Relaxed structures: P-6m2 NbN(10-10) on Pm-3m ScPt3(110)

8 cells of NbN(10-10) on 3 of ScPt3(110), with [0001] along [1-10]; the film is strained by +1.1% and −2.2% in the plane and +0.2% along its normal. The learned potential PET-MAD placed the film on the substrate, for up to three pairs of terminations. DFT then relaxed up to 6 Å on each side of the interface, with the rest of the substrate held and the rest of the film rigid, and the same atoms of each slab alone.

The interface (40 N, 40 Nb, 45 Pt and 15 Sc atoms), relaxed in r2SCAN+rVV10:
140
Lattice="0 5.6193 0 -11.9203 0 0 0 0 38.4" pbc="T T F"
Sc -7.948 2.812 6.572
Sc -3.975 2.812 6.572
Sc -0.001 2.812 6.572
Pt -11.918 5.617 6.669
Pt -7.945 5.617 6.669
Pt -3.971 5.617 6.669
Pt -9.934 1.426 7.79
Pt -5.961 1.426 7.79
Pt -1.987 1.426 7.79
Pt -9.934 4.194 7.789
Pt -5.96 4.194 7.789
Pt -1.987 4.194 7.789
Sc -7.95 0.001 9.309
Sc -3.977 0.001 9.309
Sc -0.003 0.001 9.309
Pt -7.946 2.813 9.254
Pt -3.973 2.813 9.254
Pt 0.001 2.813 9.254
Pt -9.934 1.41 10.69
Pt -5.961 1.41 10.69
Pt -1.987 1.41 10.69
Pt -9.933 4.209 10.691
Pt -5.96 4.209 10.691
Pt -1.986 4.209 10.691
Pt -7.947 0 12.077
Pt -3.973 0 12.077
Pt 0 0 12.077
Sc -7.947 2.81 12.077
Sc -3.973 2.81 12.077
Sc 0 2.81 12.077
Pt -9.934 1.405 13.482
Pt -5.96 1.405 13.482
Pt -1.987 1.405 13.482
Pt -9.934 4.215 13.482
Pt -5.96 4.215 13.482
Pt -1.987 4.215 13.482
Sc -7.934 0 14.867
Sc -3.972 0 14.891
Sc -0.012 0 14.868
Pt -7.939 2.81 14.876
Pt -3.972 2.81 14.907
Pt -0.008 2.81 14.877
Pt -9.934 1.414 16.269
Pt -5.939 1.416 16.293
Pt -2.004 1.416 16.294
Pt -9.934 4.207 16.269
Pt -5.939 4.204 16.293
Pt -2.004 4.204 16.294
Pt -11.912 0.001 17.597
Pt -7.952 0.001 17.592
Pt -3.968 0.001 17.657
Sc -11.902 2.81 17.67
Sc -7.96 2.81 17.664
Sc -3.972 2.81 17.815
Pt -9.928 1.401 18.969
Pt -6.045 1.378 19.004
Pt -1.896 1.375 19.01
Pt -9.928 4.22 18.969
Pt -6.045 4.243 19.004
Pt -1.896 4.246 19.01
N -6.895 1.407 20.906
N -0.993 1.408 20.9
N -6.896 4.216 20.906
N -0.993 4.215 20.9
N -9.903 1.4 20.987
N -3.938 1.411 20.962
N -9.903 4.223 20.987
N -3.938 4.212 20.962
Nb -11.404 2.811 21.543
Nb -8.402 2.811 21.546
Nb -11.415 0.002 21.552
Nb -8.391 0.002 21.555
Nb -5.408 0.002 21.579
Nb -2.474 0.002 21.584
Nb -5.41 2.811 21.567
Nb -2.473 2.811 21.572
N -11.402 1.407 23.273
N -8.402 1.407 23.274
N -5.434 1.405 23.309
N -2.449 1.405 23.313
N -11.402 4.216 23.273
N -8.402 4.216 23.274
N -5.434 4.218 23.309
N -2.449 4.217 23.313
Nb -9.902 0.002 24.131
Nb -6.922 0.002 24.141
Nb -0.961 0.002 24.142
Nb -9.902 2.811 24.127
Nb -6.92 2.811 24.139
Nb -3.941 2.811 24.149
Nb -0.963 2.812 24.14
Nb -3.942 0.002 24.151
N -9.9 1.407 25.852
N -6.92 1.407 25.852
N -3.94 1.407 25.852
N -0.96 1.407 25.852
N -9.9 4.216 25.852
N -6.92 4.216 25.852
N -3.94 4.216 25.852
N -0.96 4.216 25.852
Nb -11.394 0.002 26.703
Nb -8.414 0.002 26.703
Nb -5.434 0.002 26.703
Nb -2.454 0.002 26.703
Nb -11.394 2.812 26.703
Nb -8.414 2.812 26.703
Nb -5.434 2.812 26.703
Nb -2.454 2.812 26.703
N -11.395 1.407 28.414
N -8.415 1.407 28.414
N -5.435 1.407 28.414
N -2.455 1.407 28.414
N -11.395 4.217 28.414
N -8.415 4.217 28.414
N -5.435 4.217 28.414
N -2.455 4.217 28.414
Nb -9.905 0.003 29.271
Nb -6.925 0.003 29.271
Nb -3.945 0.003 29.271
Nb -0.965 0.003 29.271
Nb -9.905 2.812 29.271
Nb -6.925 2.812 29.271
Nb -3.945 2.812 29.271
Nb -0.965 2.812 29.271
N -9.904 1.407 30.964
N -6.924 1.407 30.964
N -3.944 1.407 30.964
N -0.964 1.407 30.964
N -9.904 4.216 30.964
N -6.924 4.216 30.964
N -3.944 4.216 30.964
N -0.964 4.216 30.964
Nb -11.394 0.006 31.808
Nb -8.414 0.006 31.808
Nb -5.434 0.006 31.808
Nb -2.454 0.006 31.808
Nb -11.394 2.816 31.808
Nb -8.414 2.816 31.808
Nb -5.434 2.816 31.808
Nb -2.454 2.816 31.808

The strained slab of P-6m2 NbN(10-10) alone (40 N and 40 Nb atoms), relaxed in r2SCAN+rVV10:
80
Lattice="0 5.6193 0 -11.9203 0 0 0 0 24" pbc="T T F"
N -9.895 1.409 6.558
N -6.915 1.409 6.558
N -3.934 1.409 6.558
N -0.954 1.409 6.558
N -9.895 4.218 6.558
N -6.915 4.218 6.558
N -3.934 4.218 6.558
N -0.954 4.218 6.558
Nb -11.384 0.004 7.166
Nb -8.404 0.004 7.166
Nb -5.424 0.004 7.166
Nb -2.444 0.004 7.166
Nb -11.384 2.814 7.166
Nb -8.404 2.814 7.166
Nb -5.424 2.814 7.166
Nb -2.444 2.814 7.166
N -11.384 1.408 8.925
N -8.404 1.408 8.926
N -5.424 1.408 8.925
N -2.443 1.408 8.925
N -11.384 4.218 8.925
N -8.404 4.218 8.926
N -5.424 4.218 8.925
N -2.443 4.218 8.925
Nb -9.893 0.003 9.777
Nb -6.913 0.003 9.777
Nb -3.933 0.003 9.777
Nb -0.953 0.003 9.777
Nb -9.893 2.813 9.777
Nb -6.913 2.813 9.777
Nb -3.933 2.813 9.777
Nb -0.953 2.813 9.777
N -9.892 1.408 11.497
N -6.912 1.408 11.497
N -3.932 1.408 11.497
N -0.952 1.408 11.497
N -9.892 4.218 11.497
N -6.912 4.218 11.497
N -3.932 4.218 11.497
N -0.952 4.218 11.497
Nb -11.385 0.003 12.348
Nb -8.405 0.003 12.348
Nb -5.425 0.003 12.348
Nb -2.445 0.003 12.348
Nb -11.385 2.813 12.348
Nb -8.405 2.813 12.348
Nb -5.425 2.813 12.348
Nb -2.445 2.813 12.348
N -11.386 1.409 14.059
N -8.406 1.409 14.059
N -5.426 1.409 14.059
N -2.446 1.409 14.059
N -11.386 4.218 14.059
N -8.406 4.218 14.059
N -5.426 4.218 14.059
N -2.446 4.218 14.059
Nb -9.896 0.004 14.916
Nb -6.916 0.004 14.916
Nb -3.936 0.004 14.916
Nb -0.956 0.004 14.916
Nb -9.896 2.814 14.916
Nb -6.916 2.814 14.916
Nb -3.936 2.814 14.916
Nb -0.956 2.814 14.916
N -9.895 1.408 16.609
N -6.915 1.408 16.609
N -3.935 1.408 16.609
N -0.955 1.408 16.609
N -9.895 4.218 16.609
N -6.915 4.218 16.609
N -3.935 4.218 16.609
N -0.955 4.218 16.609
Nb -11.385 0.007 17.453
Nb -8.405 0.007 17.453
Nb -5.425 0.007 17.453
Nb -2.445 0.007 17.453
Nb -11.385 2.817 17.453
Nb -8.405 2.817 17.453
Nb -5.425 2.817 17.453
Nb -2.445 2.817 17.453

The interface (40 N, 40 Nb, 45 Pt and 15 Sc atoms), relaxed in r2SCAN+rVV10:
140
Lattice="0 5.6193 0 -11.9203 0 0 0 0 38.4" pbc="T T F"
Pt -9.932 1.384 6.521
Pt -5.959 1.384 6.521
Pt -1.985 1.384 6.521
Pt -9.931 4.247 6.522
Pt -5.958 4.247 6.522
Pt -1.985 4.247 6.522
Sc -11.917 0.007 7.764
Sc -7.944 0.007 7.764
Sc -3.97 0.007 7.764
Pt -11.918 2.816 7.832
Pt -7.944 2.816 7.832
Pt -3.971 2.816 7.832
Pt -9.932 1.411 9.242
Pt -5.959 1.411 9.242
Pt -1.986 1.411 9.242
Pt -9.933 4.213 9.243
Pt -5.959 4.213 9.243
Pt -1.986 4.213 9.243
Pt -7.946 0.003 10.613
Pt -3.973 0.003 10.613
Pt 0.001 0.003 10.613
Sc -11.919 2.811 10.612
Sc -7.945 2.811 10.612
Sc -3.972 2.811 10.612
Pt -9.934 1.405 11.997
Pt -5.96 1.405 11.997
Pt -1.987 1.405 11.997
Pt -9.934 4.215 11.997
Pt -5.96 4.215 11.997
Pt -1.987 4.215 11.997
Sc -7.947 0 13.402
Sc -3.973 0 13.402
Sc 0 0 13.402
Pt -7.947 2.81 13.402
Pt -3.973 2.81 13.402
Pt 0 2.81 13.402
Pt -9.925 1.395 14.781
Pt -5.968 1.395 14.781
Pt -1.986 1.395 14.785
Pt -9.925 4.225 14.781
Pt -5.968 4.225 14.781
Pt -1.986 4.224 14.785
Pt -11.909 0 16.174
Pt -7.946 0 16.207
Pt -3.984 0 16.174
Sc -7.946 2.81 16.208
Sc -3.964 2.81 16.203
Sc -0.008 2.81 16.203
Pt -9.904 1.417 17.621
Pt -5.987 1.417 17.621
Pt -1.986 1.408 17.647
Pt -9.905 4.202 17.621
Pt -5.987 4.202 17.621
Pt -1.986 4.211 17.647
Sc -3.93 0 18.881
Sc -0.041 0 18.88
Sc -7.947 0 18.996
Pt -11.776 2.81 19.036
Pt -4.114 2.81 19.037
Pt -7.943 2.81 19.186
N -9.363 0 20.896
N -6.513 0 20.896
N -3.495 0 20.95
N -0.462 0 20.95
N -9.342 2.81 20.978
N -6.535 2.81 20.979
N -3.468 2.81 21.01
N -0.49 2.81 21.012
Nb -10.885 1.412 21.607
Nb -4.992 1.412 21.608
Nb -1.979 1.403 21.604
Nb -10.885 4.207 21.607
Nb -4.992 4.207 21.608
Nb -1.979 4.217 21.604
Nb -7.938 1.408 21.705
Nb -7.938 4.212 21.705
N -10.911 0 23.338
N -4.966 0 23.339
N -1.978 0 23.322
N -10.915 2.81 23.34
N -4.961 2.81 23.341
N -1.978 2.81 23.326
N -7.938 0 23.402
N -7.939 2.81 23.41
Nb -9.435 1.404 24.216
Nb -6.441 1.404 24.216
Nb -3.47 1.404 24.19
Nb -0.486 1.404 24.19
Nb -9.435 4.215 24.216
Nb -6.441 4.215 24.216
Nb -3.47 4.215 24.19
Nb -0.486 4.215 24.19
N -9.427 0 25.915
N -6.447 0 25.915
N -3.467 0 25.915
N -0.487 0 25.915
N -9.427 2.81 25.915
N -6.447 2.81 25.915
N -3.467 2.81 25.915
N -0.487 2.81 25.915
Nb -10.921 1.405 26.766
Nb -7.94 1.405 26.766
Nb -4.96 1.405 26.766
Nb -1.98 1.405 26.766
Nb -10.921 4.215 26.766
Nb -7.94 4.215 26.766
Nb -4.96 4.215 26.766
Nb -1.98 4.215 26.766
N -10.921 0.001 28.477
N -7.941 0.001 28.477
N -4.961 0.001 28.477
N -1.981 0.001 28.477
N -10.921 2.81 28.477
N -7.941 2.81 28.477
N -4.961 2.81 28.477
N -1.981 2.81 28.477
Nb -9.431 1.406 29.335
Nb -6.452 1.406 29.335
Nb -3.471 1.406 29.335
Nb -0.491 1.406 29.335
Nb -9.431 4.215 29.335
Nb -6.452 4.215 29.335
Nb -3.471 4.215 29.335
Nb -0.491 4.215 29.335
N -9.431 0 31.027
N -6.451 0 31.027
N -3.47 0 31.027
N -0.491 0 31.027
N -9.431 2.81 31.027
N -6.451 2.81 31.027
N -3.47 2.81 31.027
N -0.491 2.81 31.027
Nb -10.921 1.409 31.871
Nb -7.941 1.409 31.871
Nb -4.96 1.409 31.871
Nb -1.98 1.409 31.871
Nb -10.921 4.219 31.871
Nb -7.941 4.219 31.871
Nb -4.96 4.219 31.871
Nb -1.98 4.219 31.871
